Relaxed structures from a DFT study of an O vacancy near the interface of Al2O3 on GaN(0001)

They can include metastable forms and reference structures, such as a clean host or a free molecule. Learned potentials proposed many of the starting structures, and made any amorphous part.

A periodic cell (Al52Ga75H4N75O78, charge +2), relaxed in r2SCAN:
284
Lattice="11.4785 0 0 -0.4415 11.47 0 -0.3313 -0.3754 23.6772" pbc="T T T"
N 3.424 0.889 0.003
N 7.878 5.495 0.048
N 8.738 2.433 0.146
N 2.534 3.983 0.063
N 10.963 4.743 0.08
N 6.956 8.526 0.116
N 3.857 9.345 0.124
N 6.53 0.154 0.215
N 0.333 1.675 0.213
N 4.75 6.26 0.189
N 0.805 10.124 0.162
N 1.677 7.056 0.266
N 10.06 7.832 0.297
N 9.157 10.863 0.28
Ga 5.171 1.478 0.692
Ga 2.148 2.192 0.731
Ga 7.367 3.731 0.701
Ga 10.477 2.998 0.787
Ga 4.306 4.461 0.763
Ga 1.219 5.223 0.785
Ga 9.611 5.985 0.791
Ga 6.558 6.738 0.786
Ga 3.472 7.564 0.827
Ga 5.642 9.803 0.777
Ga 2.573 10.633 0.805
Ga 8.291 0.7 0.857
Ga 0.348 8.351 0.876
Ga 8.677 9.062 0.884
Ga 10.939 11.353 0.864
N 5.185 1.441 2.668
N 2.109 2.198 2.689
N 10.499 2.968 2.733
N 7.393 3.727 2.681
N 4.304 4.484 2.715
N 1.227 5.256 2.732
N 9.618 6.009 2.742
N 6.531 6.782 2.733
N 5.636 9.845 2.724
N 2.552 10.623 2.743
N 8.28 0.679 2.779
N 3.435 7.562 2.756
N 0.353 8.33 2.794
N 8.716 9.084 2.803
N 10.942 11.377 2.782
Ga 5.638 3.214 3.341
Ga 6.5 0.17 3.363
Ga 3.434 0.942 3.365
Ga 0.349 1.701 3.383
Ga 8.721 2.474 3.371
Ga 2.545 3.975 3.367
Ga 10.944 4.746 3.389
Ga 7.846 5.497 3.361
Ga 4.759 6.269 3.359
Ga 1.673 7.034 3.396
Ga 10.052 7.798 3.394
Ga 6.945 8.569 3.398
Ga 3.875 9.348 3.389
Ga 0.796 10.114 3.42
Ga 9.165 10.876 3.415
N 6.509 0.177 5.315
N 3.42 0.938 5.318
N 0.344 1.694 5.333
N 8.73 2.465 5.325
N 5.635 3.222 5.297
N 2.537 3.983 5.324
N 10.94 4.749 5.34
N 7.843 5.516 5.313
N 4.752 6.288 5.31
N 1.664 7.04 5.341
N 10.056 7.81 5.342
N 6.955 8.593 5.34
N 3.866 9.354 5.335
N 0.782 10.109 5.357
N 9.175 10.883 5.357
Ga 7.398 3.732 5.946
Ga 4.312 4.5 5.928
Ga 6.521 6.8 5.938
Ga 11.384 -0.085 5.995
Ga 8.275 0.681 5.967
Ga 5.183 1.446 5.953
Ga 2.1 2.204 5.983
Ga 10.496 2.962 5.971
Ga 1.224 5.261 5.982
Ga 9.607 6.023 5.956
Ga 3.429 7.565 5.956
Ga 0.346 8.32 5.978
Ga 8.733 9.094 5.967
Ga 5.63 9.872 5.971
Ga 2.543 10.628 5.979
N 8.277 0.678 7.925
N 5.166 1.454 7.903
N 2.088 2.205 7.948
N 10.5 2.954 7.93
N 7.397 3.732 7.898
N 4.309 4.518 7.876
N 9.602 6.025 7.909
N 6.526 6.827 7.884
N 3.422 7.579 7.91
N 0.354 8.318 7.932
N 8.751 9.104 7.916
N 5.626 9.893 7.923
N 2.529 10.63 7.929
N -0.082 -0.092 7.954
N 1.217 5.267 7.954
Ga 8.725 2.458 8.543
Ga 5.619 3.234 8.508
Ga 2.567 3.988 8.535
Ga 10.909 4.745 8.541
Ga 7.82 5.528 8.506
Ga 4.762 6.306 8.489
Ga 10.065 7.809 8.532
Ga 6.971 8.623 8.511
Ga 3.858 9.368 8.547
Ga 6.499 0.215 8.573
Ga 3.416 0.929 8.577
Ga 0.328 1.681 8.61
Ga 1.676 7.06 8.572
Ga 0.787 10.089 8.604
Ga 9.181 10.892 8.569
N 5.602 3.256 10.448
N 4.777 6.332 10.422
N 6.464 0.278 10.538
N 3.382 0.921 10.54
N 8.723 2.467 10.495
N 2.591 3.991 10.504
N 10.886 4.744 10.519
N 7.787 5.532 10.459
N 10.075 7.791 10.482
N 6.989 8.678 10.455
N 3.852 9.386 10.496
N 9.207 10.91 10.524
N 0.31 1.668 10.614
N 1.701 7.035 10.578
N 0.795 10.03 10.581
Ga 7.369 3.732 11.026
Ga 1.217 5.223 11.002
Ga 6.517 6.876 11.046
Ga 2.099 2.217 11.133
Ga 4.361 4.573 11.071
Ga 9.54 6.037 11.068
Ga 3.497 7.601 11.098
Ga 8.782 9.129 11.057
Ga 5.63 9.939 11.061
Ga 8.268 0.684 11.197
Ga 5.098 1.542 11.191
Ga 10.445 2.959 11.154
Ga 0.333 8.241 11.221
Ga 2.53 10.612 11.22
Ga -0.069 -0.163 11.256
H 8.319 0.609 12.733
O 6.607 7.36 12.836
O 7.256 3.394 12.861
O 4.755 4.802 12.935
O 1.078 5.026 12.858
O 9.076 6.193 12.886
O 3.919 7.545 12.912
O 9.123 8.997 12.91
O 5.373 10.009 12.892
O 4.625 2.038 12.991
O 1.823 2.395 12.975
O -0.208 10.81 13.076
O 2.58 10.815 13.121
O 10.356 3.126 13.155
O 0.208 7.857 13.172
Al 8.155 7.717 13.614
Al 0.591 3.511 13.745
Al 5.582 3.36 13.763
Al 5.349 8.401 13.806
Al 8.628 3.019 13.949
Al 4.088 6.108 13.924
Al 0.937 6.416 13.925
Al 10.623 9.359 13.964
Al 4.192 10.872 13.955
Al 2.992 2.336 14.339
Al 9.615 5.71 14.439
Al 1.166 11.148 14.354
O 8.646 1.443 14.775
O 2.495 6.219 14.765
O 6.974 8.638 14.845
O -0.217 5.355 14.94
O 5.501 0.547 14.988
O 4.152 3.548 15.042
O 4.31 9.425 15.006
O 8.796 4.358 15.106
O 5.171 6.831 15.089
O 9.367 7.38 15.05
O 9.418 10.314 15.144
O 3.035 0.734 15.226
O 0.447 0.783 15.217
O 6.704 3.069 15.224
O 0.618 9.577 15.21
Al 10.162 0.581 15.313
O 1.446 3.128 15.278
Al 6.984 1.26 15.59
Al 7.916 9.769 15.871
Al 6.404 7.46 16.269
Al 7.375 4.366 16.372
Al 4.436 0.878 16.511
O 7.53 6.153 16.538
Al 2.491 6.556 16.497
O 7.193 11.197 16.482
Al 0.658 2.106 16.583
O 10.341 1.625 16.732
Al 4.005 9.228 16.683
Al 4.235 3.914 16.768
Al -0.183 5.316 16.778
O 0.76 6.789 16.789
Al 9.126 7.448 16.83
O 2.571 8.274 16.842
Al 0.749 8.745 16.791
O 6.076 1.478 17.212
O 7.807 8.56 17.153
O 10.445 8.713 17.284
O 3.712 2.337 17.389
O 5.822 4.4 17.419
O 3.158 5.226 17.423
O 5.194 8.113 17.431
O 0.159 3.772 17.515
O 3.92 10.794 17.49
O 9.866 6.039 17.612
O 8.496 3.714 17.689
Al 7.017 0.317 18.037
Al 9.412 2.292 17.996
O 1.253 1.559 18.27
O 1.25 9.752 18.45
O 8.423 1.032 18.725
Al 9.034 4.978 18.806
Al 10.351 9.425 18.895
Al 4.975 7.685 19.143
Al 1.498 0.013 19.191
Al 3.473 2.329 19.156
Al 5.893 4.631 19.216
O 5.867 10.713 19.236
Al 0.458 3.145 19.26
O -0.659 11.086 19.288
O 10.411 2.208 19.448
O 2.244 3.637 19.415
Al 2.963 5.279 19.402
O 4.647 5.98 19.416
O 8.733 10.043 19.387
Al 4.042 10.626 19.394
O 3.303 0.551 19.531
O 1.709 6.564 19.488
O 3.597 8.802 19.478
Al 1.753 8.41 19.585
Al 9.797 0.469 19.721
O 10.605 4.872 19.699
O 7.548 5.126 19.737
O -0.248 8.103 19.714
O 4.929 3.227 19.751
Al 7.134 9.629 19.822
O 6.474 8.048 19.931
Al -0.011 6.404 19.996
O 1.518 -0.191 21.186
O 0.562 3.442 21.263
O 3.053 5.109 21.328
O 3.889 10.604 21.314
O 9.325 0.6 21.437
O 6.736 1.995 21.384
O 1.796 8.697 21.387
O 3.437 2.24 21.491
Al 5.3 2.923 21.633
O 8.933 3.799 21.602
O 5.827 4.782 21.567
O 7.29 9.708 21.598
Al 7.625 5.116 21.727
O 10.902 6.263 21.678
O 8.113 6.916 21.672
O 4.768 7.628 21.689
Al 3.133 0.453 21.751
Al 10.626 4.399 21.834
O 10.167 9.277 21.76
Al 2.243 3.592 21.852
Al 6.644 8.039 21.87
Al 3.532 8.956 21.932
Al 8.34 2.089 21.955
Al 4.475 5.878 22.021
Al 0.459 9.777 21.984
Al 8.799 10.43 22.141
Al 9.729 7.515 22.155
H 6.241 -0.22 22.871
H -0.016 1.283 22.869
H 1.311 6.71 22.925
N 5.267 2.862 23.658

A periodic cell (Al52Ga75H4N75O78), relaxed in r2SCAN:
284
Lattice="11.4785 0 0 -0.4415 11.47 0 -0.3313 -0.3754 23.6772" pbc="T T T"
N 3.443 0.903 -0.002
N 7.887 5.518 0.028
N 8.741 2.461 0.115
N 2.534 4.009 0.08
N 6.975 8.553 0.116
N 3.883 9.363 0.139
N 6.545 0.175 0.21
N 0.343 1.701 0.214
N 10.964 4.772 0.174
N 4.763 6.275 0.175
N 0.828 10.14 0.153
N 1.69 7.07 0.269
N 10.073 7.859 0.282
N 9.183 10.895 0.277
Ga 5.183 1.503 0.687
Ga 2.165 2.205 0.734
Ga 7.367 3.755 0.692
Ga 8.303 0.725 0.85
Ga 10.472 3.001 0.812
Ga 4.323 4.475 0.76
Ga 1.242 5.247 0.831
Ga 9.595 6.027 0.82
Ga 6.568 6.762 0.782
Ga 3.487 7.58 0.829
Ga 5.663 9.826 0.792
Ga 2.594 10.653 0.809
Ga 0.362 8.371 0.875
Ga 8.693 9.092 0.883
Ga 10.966 11.373 0.867
N 5.191 1.455 2.664
N 2.113 2.209 2.692
N 10.497 2.975 2.746
N 7.398 3.742 2.675
N 4.309 4.496 2.713
N 6.534 6.795 2.73
N 5.645 9.858 2.733
N 2.558 10.633 2.745
N 8.286 0.695 2.772
N 1.232 5.269 2.76
N 9.614 6.03 2.758
N 3.44 7.572 2.758
N 0.357 8.34 2.793
N 8.723 9.099 2.801
N 10.95 11.388 2.784
Ga 5.643 3.225 3.344
Ga 6.505 0.185 3.365
Ga 3.442 0.952 3.368
Ga 0.355 1.711 3.393
Ga 8.718 2.486 3.384
Ga 2.553 3.983 3.38
Ga 10.94 4.758 3.4
Ga 7.842 5.508 3.372
Ga 4.764 6.278 3.365
Ga 1.678 7.05 3.411
Ga 10.056 7.815 3.408
Ga 6.953 8.579 3.403
Ga 3.881 9.358 3.392
Ga 0.802 10.122 3.425
Ga 9.17 10.89 3.417
N 6.509 0.179 5.316
N 3.421 0.939 5.321
N 0.342 1.697 5.341
N 8.726 2.469 5.336
N 5.636 3.225 5.301
N 2.536 3.984 5.334
N 10.934 4.751 5.349
N 7.839 5.518 5.32
N 4.751 6.288 5.316
N 6.956 8.592 5.346
N 3.865 9.354 5.337
N 1.659 7.043 5.352
N 10.053 7.812 5.353
N 0.78 10.107 5.362
N 9.171 10.883 5.358
Ga 4.309 4.499 5.938
Ga 11.38 -0.085 5.997
Ga 8.273 0.682 5.972
Ga 5.184 1.448 5.957
Ga 2.1 2.203 5.989
Ga 10.495 2.965 5.984
Ga 7.394 3.738 5.96
Ga 1.217 5.261 5.992
Ga 9.601 6.025 5.97
Ga 6.519 6.8 5.95
Ga 3.424 7.565 5.962
Ga 0.339 8.32 5.994
Ga 8.731 9.094 5.98
Ga 5.627 9.873 5.971
Ga 2.541 10.628 5.982
N 8.268 0.669 7.928
N 5.164 1.447 7.908
N 10.495 2.95 7.945
N 7.388 3.735 7.914
N 4.299 4.507 7.887
N 9.587 6.017 7.922
N 6.517 6.819 7.897
N 3.405 7.569 7.912
N 0.334 8.307 7.948
N 8.741 9.094 7.93
N 5.613 9.887 7.922
N 2.518 10.62 7.932
N -0.094 -0.103 7.951
N 2.085 2.196 7.954
N 1.199 5.257 7.964
Ga 8.716 2.451 8.541
Ga 5.613 3.226 8.519
Ga 2.551 3.982 8.543
Ga 7.815 5.527 8.539
Ga 4.747 6.3 8.488
Ga 6.955 8.619 8.515
Ga 3.847 9.355 8.545
Ga 6.493 0.204 8.578
Ga 3.415 0.918 8.575
Ga 0.325 1.664 8.609
Ga 10.891 4.744 8.57
Ga 1.658 7.045 8.584
Ga 10.047 7.791 8.564
Ga 0.773 10.079 8.608
Ga 9.173 10.884 8.572
N 4.747 6.32 10.415
N 6.457 0.258 10.545
N 3.391 0.897 10.539
N 8.714 2.451 10.487
N 5.599 3.238 10.465
N 2.573 3.974 10.517
N 7.771 5.529 10.503
N 10.042 7.76 10.519
N 6.957 8.669 10.454
N 3.832 9.36 10.491
N 9.19 10.895 10.524
N 0.312 1.623 10.609
N 10.851 4.737 10.557
N 1.67 7.006 10.585
N 0.776 10.009 10.579
Ga 7.369 3.718 11.039
Ga 1.189 5.198 11.034
Ga 6.474 6.87 11.048
Ga 8.748 9.116 11.049
Ga 2.098 2.184 11.11
Ga 10.453 2.921 11.119
Ga 4.348 4.562 11.061
Ga 3.457 7.578 11.096
Ga 5.6 9.925 11.076
Ga 8.26 0.67 11.186
Ga 5.098 1.518 11.197
Ga 9.504 6.024 11.192
Ga 0.311 8.223 11.234
Ga 2.513 10.586 11.202
Ga -0.533 11.264 11.28
H 8.314 0.644 12.725
O 6.497 7.393 12.826
O 7.305 3.349 12.877
O 4.783 4.805 12.906
O 1.017 4.951 12.895
O 3.824 7.506 12.917
O 9.021 8.994 12.894
O 5.275 10.017 12.895
O 4.649 2.006 13.024
O 1.876 2.331 12.96
O 8.939 6.167 13.037
O 10.419 2.947 13.101
O 0.162 7.813 13.146
O -0.28 10.684 13.094
O 2.522 10.784 13.094
Al 8.055 7.72 13.593
Al 0.612 3.385 13.703
Al 5.615 3.36 13.741
Al 5.224 8.403 13.792
Al 8.743 2.884 13.866
Al 4.003 6.052 13.922
Al 0.8 6.354 13.942
Al 10.533 9.192 14.004
Al 4.109 10.916 13.987
Al 3.051 2.309 14.32
Al 1.119 11.041 14.295
Al 9.301 5.742 14.708
O 8.679 1.352 14.788
O 2.393 6.184 14.772
O 6.904 8.636 14.834
O 5.582 0.473 15.008
O 4.15 3.633 14.981
O -0.387 5.466 14.985
O 9.531 7.622 15.009
O 4.224 9.429 14.999
O 8.955 4.072 15.128
O 5.046 6.83 15.095
O 0.485 0.731 15.17
O 3.148 0.682 15.169
O 6.655 2.995 15.225
O 0.654 9.511 15.222
O 9.402 10.252 15.193
Al 10.203 0.5 15.325
O 1.459 3.087 15.256
Al 7.038 1.207 15.598
O 7.58 5.996 15.711
Al 7.875 9.709 15.877
Al 6.451 7.338 16.126
Al 7.447 4.254 16.244
Al 4.524 0.849 16.497
Al 2.481 6.515 16.502
Al 0.718 2.042 16.559
O 7.228 11.134 16.559
Al 4.348 3.965 16.706
Al 4.074 9.194 16.689
O 10.42 1.517 16.757
Al -0.219 5.31 16.757
Al 9.447 7.707 16.777
Al 0.88 8.801 16.835
O 0.767 6.759 16.919
O 2.638 8.226 16.888
O 7.879 8.367 17.076
O 6.155 1.477 17.224
O 3.824 2.37 17.26
O 5.941 4.528 17.358
O 3.228 5.211 17.413
O 9.72 6.088 17.402
O 5.314 8.079 17.374
O 10.601 8.873 17.364
O 0.091 3.723 17.464
O 3.996 10.777 17.496
O 8.537 3.753 17.676
Al 9.553 2.377 17.949
Al 7.121 0.371 18.083
O 1.518 1.46 18.103
O 1.37 9.778 18.471
O 8.527 1.137 18.714
Al 9.031 5.084 18.735
Al 3.311 2.324 18.947
Al 10.426 9.487 19.003
Al 5.061 7.709 19.093
Al 1.596 0.02 19.17
Al 5.906 4.649 19.193
Al 0.352 3.467 19.327
O 2.159 3.675 19.346
O 8.778 10.092 19.346
O 5.946 10.782 19.277
O -0.58 11.151 19.309
O 10.537 2.268 19.434
Al 3.047 5.254 19.395
O 4.702 6.024 19.393
O 3.702 8.834 19.447
Al 4.122 10.665 19.4
O 10.7 5.017 19.467
O 1.817 6.586 19.531
O 3.391 0.594 19.55
O 4.786 3.318 19.646
Al 1.879 8.428 19.589
Al 9.88 0.557 19.71
O 7.567 5.174 19.698
O -0.145 8.145 19.738
Al 7.194 9.677 19.846
O 6.524 8.102 19.926
Al 0.095 6.456 20.029
O 1.586 -0.179 21.172
O 6.748 2.11 21.292
O 0.554 3.642 21.276
O 3.11 5.095 21.308
O 3.948 10.627 21.319
O 9.345 0.652 21.412
O 1.874 8.721 21.388
O 3.436 2.285 21.536
O 5.845 4.797 21.511
Al 5.26 2.961 21.58
O 8.989 3.856 21.575
O 7.351 9.737 21.609
Al 3.183 0.49 21.74
Al 7.64 5.149 21.706
O 10.876 6.26 21.652
O 8.12 6.942 21.662
O 4.81 7.653 21.693
O 10.205 9.317 21.724
Al 8.341 2.141 21.923
Al 2.254 3.63 21.882
Al 6.669 8.072 21.875
Al 10.629 4.457 22.008
Al 4.508 5.903 22.01
Al 3.591 8.987 21.958
Al 0.519 9.799 21.977
Al 9.731 7.551 22.14
Al 8.85 10.484 22.144
H 6.249 -0.216 22.865
H -0.015 1.298 22.869
H 1.336 6.712 22.927
N 5.279 2.884 23.63

A periodic cell (Al52Ga75H4N75O78), relaxed in r2SCAN:
284
Lattice="11.4785 0 0 -0.4415 11.47 0 -0.3313 -0.3754 23.6772" pbc="T T T"
N 7.851 5.492 0.048
N 0.793 10.087 0.048
N 8.732 2.455 0.124
N 2.523 4.004 0.075
N 10.948 4.779 0.119
N 6.532 0.17 0.238
N 0.33 1.686 0.195
N 4.739 6.265 0.185
N 6.954 8.554 0.156
N 3.899 9.362 0.193
N 1.677 7.061 0.257
N 10.033 7.833 0.285
N 9.146 10.894 0.293
Ga 5.152 1.481 0.677
Ga 2.152 2.195 0.701
Ga 7.345 3.735 0.685
Ga 10.469 3.009 0.773
Ga 4.305 4.464 0.756
Ga 1.217 5.239 0.797
Ga 9.572 6.003 0.796
Ga 6.55 6.749 0.779
Ga 3.471 7.573 0.826
Ga 0.33 8.353 0.831
Ga 5.662 9.826 0.832
Ga 2.541 10.625 0.751
Ga 10.961 11.336 0.802
Ga 8.291 0.731 0.861
Ga 8.679 9.083 0.885
N 5.178 1.44 2.669
N 2.106 2.201 2.674
N 10.495 2.97 2.725
N 7.388 3.727 2.683
N 4.3 4.488 2.719
N 1.221 5.261 2.743
N 6.524 6.787 2.738
N 2.535 10.621 2.715
N 10.948 11.373 2.744
N 8.28 0.691 2.786
N 9.606 6.014 2.752
N 3.429 7.562 2.763
N 0.345 8.328 2.769
N 8.716 9.09 2.81
N 5.642 9.854 2.768
Ga 3.425 0.936 3.345
Ga 5.633 3.213 3.337
Ga 6.5 0.184 3.373
Ga 0.348 1.696 3.36
Ga 8.72 2.484 3.375
Ga 2.541 3.975 3.361
Ga 10.935 4.749 3.386
Ga 7.835 5.498 3.363
Ga 4.756 6.271 3.36
Ga 1.664 7.042 3.393
Ga 10.051 7.801 3.39
Ga 6.95 8.568 3.409
Ga 3.863 9.356 3.377
Ga 0.789 10.109 3.402
Ga 9.173 10.883 3.4
N 6.511 0.179 5.322
N 3.417 0.932 5.306
N 0.341 1.689 5.32
N 8.733 2.466 5.332
N 5.637 3.22 5.299
N 2.533 3.979 5.322
N 10.935 4.745 5.341
N 7.841 5.512 5.317
N 4.753 6.286 5.315
N 1.657 7.038 5.343
N 10.055 7.804 5.342
N 3.861 9.353 5.328
N 0.777 10.101 5.347
N 9.177 10.878 5.349
N 6.959 8.585 5.352
Ga 4.309 4.495 5.927
Ga 11.384 -0.089 5.992
Ga 8.281 0.677 5.966
Ga 5.179 1.444 5.951
Ga 2.097 2.197 5.975
Ga 10.502 2.959 5.978
Ga 7.399 3.734 5.956
Ga 1.217 5.256 5.986
Ga 9.604 6.02 5.967
Ga 6.524 6.792 5.952
Ga 3.425 7.563 5.952
Ga 0.337 8.316 5.988
Ga 8.739 9.088 5.977
Ga 5.628 9.867 5.963
Ga 2.537 10.625 5.974
N -0.082 -0.102 7.948
N 8.286 0.665 7.921
N 5.168 1.446 7.898
N 2.09 2.194 7.938
N 10.511 2.947 7.94
N 7.406 3.734 7.909
N 4.309 4.507 7.873
N 9.6 6.016 7.918
N 6.535 6.811 7.898
N 3.42 7.569 7.902
N 0.34 8.307 7.942
N 8.757 9.088 7.928
N 5.626 9.88 7.911
N 2.524 10.622 7.923
N 1.21 5.256 7.958
Ga 8.732 2.447 8.544
Ga 5.627 3.227 8.509
Ga 2.565 3.975 8.536
Ga 4.762 6.297 8.488
Ga 6.97 8.615 8.52
Ga 3.857 9.36 8.539
Ga 6.504 0.202 8.562
Ga 3.417 0.923 8.58
Ga 0.338 1.662 8.623
Ga 10.898 4.743 8.576
Ga 7.834 5.524 8.558
Ga 1.671 7.051 8.574
Ga 10.058 7.784 8.583
Ga 0.782 10.078 8.614
Ga 9.187 10.876 8.582
N 5.623 3.244 10.44
N 4.776 6.319 10.412
N 6.478 0.257 10.513
N 3.394 0.913 10.536
N 8.737 2.45 10.484
N 2.597 3.973 10.497
N 7.804 5.53 10.523
N 10.061 7.751 10.537
N 6.98 8.669 10.454
N 3.848 9.375 10.477
N 9.211 10.886 10.531
N 0.333 1.628 10.617
N 10.87 4.739 10.552
N 1.695 7.024 10.56
N 0.791 10.014 10.58
Ga 7.387 3.714 11.05
Ga 1.219 5.21 11
Ga 10.472 2.925 11.143
Ga 4.372 4.555 11.062
Ga 6.504 6.871 11.073
Ga 3.486 7.59 11.082
Ga 8.768 9.11 11.092
Ga 5.622 9.929 11.067
Ga 8.274 0.668 11.185
Ga 5.127 1.518 11.18
Ga 2.113 2.204 11.168
Ga 0.332 8.229 11.247
Ga 2.529 10.6 11.211
Ga 9.531 6.017 11.261
Ga -0.515 11.266 11.305
H 8.309 0.612 12.719
O 1.093 5.015 12.832
O 6.577 7.394 12.84
O 7.317 3.346 12.873
O 4.801 4.785 12.903
O 3.898 7.532 12.883
O 9.073 8.969 12.924
O 5.32 10.034 12.88
O 4.728 1.955 12.969
O 1.845 2.427 13
O 10.411 2.997 13.089
O 9.03 6.134 13.121
O 0.219 7.838 13.149
O -0.251 10.708 13.109
O 2.543 10.805 13.091
Al 5.616 3.313 13.749
Al 8.136 7.678 13.658
Al 0.552 3.556 13.774
Al 5.295 8.425 13.804
Al 8.739 2.902 13.891
Al 4.068 6.082 13.888
Al 0.857 6.376 13.93
Al 4.144 10.941 13.964
Al 10.574 9.201 14.067
Al 1.139 11.084 14.331
Al 2.926 2.355 14.428
O 2.465 6.181 14.713
O 8.682 1.336 14.764
O -0.267 5.259 14.854
Al 9.366 5.732 14.874
O 6.965 8.639 14.85
O 5.578 0.493 15.012
O 4.148 3.585 14.981
O 4.274 9.455 14.983
O 5.081 6.867 15.075
O 9.63 7.624 15.082
O 0.474 0.745 15.23
O 3.119 0.702 15.174
O 6.676 2.991 15.224
O 8.974 4.041 15.173
O 0.69 9.546 15.232
O 9.449 10.264 15.232
O 1.432 3.109 15.303
Al 10.19 0.524 15.384
Al 7.054 1.196 15.602
O 7.557 5.974 15.678
Al 7.948 9.678 15.928
Al 6.498 7.338 16.131
Al 7.459 4.248 16.283
Al 2.512 6.537 16.44
Al 4.533 0.861 16.503
Al 0.686 2.045 16.628
O 7.258 11.118 16.572
Al 4.321 3.967 16.708
Al -0.09 5.208 16.657
O 0.783 6.738 16.726
Al 4.114 9.205 16.676
O 10.364 1.58 16.793
O 2.682 8.228 16.836
Al 9.564 7.638 16.942
Al 0.954 8.871 16.859
O 9.783 5.882 17.033
O 7.952 8.317 17.086
O 6.169 1.473 17.218
O 3.817 2.371 17.275
O 5.903 4.534 17.351
O 3.186 5.216 17.382
O 5.353 8.08 17.363
O 0.163 3.693 17.495
O 10.715 8.861 17.458
O 4.014 10.786 17.482
O 8.507 3.846 17.758
Al 9.515 2.461 18.021
Al 7.135 0.374 18.092
O 1.535 1.43 18.128
O 1.513 9.797 18.434
Al 9.046 5.342 18.738
O 8.499 1.185 18.75
Al 3.293 2.316 18.966
Al 5.065 7.683 19.07
Al 10.312 9.389 19.11
Al 1.563 -0.038 19.16
Al 5.865 4.628 19.183
O 5.925 10.795 19.274
O -0.616 11.086 19.266
Al 0.334 3.486 19.369
O 2.16 3.688 19.381
Al 2.899 5.347 19.378
O 4.625 6.011 19.395
O 1.624 6.652 19.417
O 3.741 8.822 19.434
O 8.703 10.15 19.378
Al 4.111 10.655 19.387
O 10.562 2.234 19.453
O 10.686 4.942 19.504
O 3.394 0.588 19.593
Al 9.874 0.539 19.692
O 4.814 3.252 19.669
O 7.5 5.165 19.724
Al 1.926 8.447 19.652
Al -0.287 6.694 19.84
O 6.495 8.095 19.944
Al 7.136 9.678 19.871
O 0.092 8.536 20.103
O 1.582 -0.296 21.124
O 0.533 3.596 21.311
O 3.022 5.162 21.308
O 3.977 10.622 21.338
O 9.333 0.649 21.419
O 6.726 2.075 21.353
O 2.034 8.634 21.475
O 3.403 2.28 21.551
Al 5.234 2.934 21.558
O 8.951 3.852 21.591
O 5.776 4.766 21.553
O 10.809 6.319 21.603
O 7.249 9.755 21.641
Al 3.153 0.453 21.683
Al 7.579 5.12 21.662
O 8.002 6.908 21.739
O 4.823 7.637 21.744
O 10.027 9.282 21.773
Al 0.473 9.59 21.781
Al 8.337 2.138 21.918
Al 2.232 3.644 21.856
Al 10.607 4.512 21.903
Al 6.624 8.067 21.897
Al 4.461 5.896 22.005
Al 3.656 8.998 22.015
Al 9.618 7.528 22.126
Al 8.764 10.49 22.152
H 6.237 -0.233 22.894
H -0.024 1.294 22.851
H 1.34 6.711 22.914
N 3.084 0.508 23.655
N 5.253 2.86 23.658
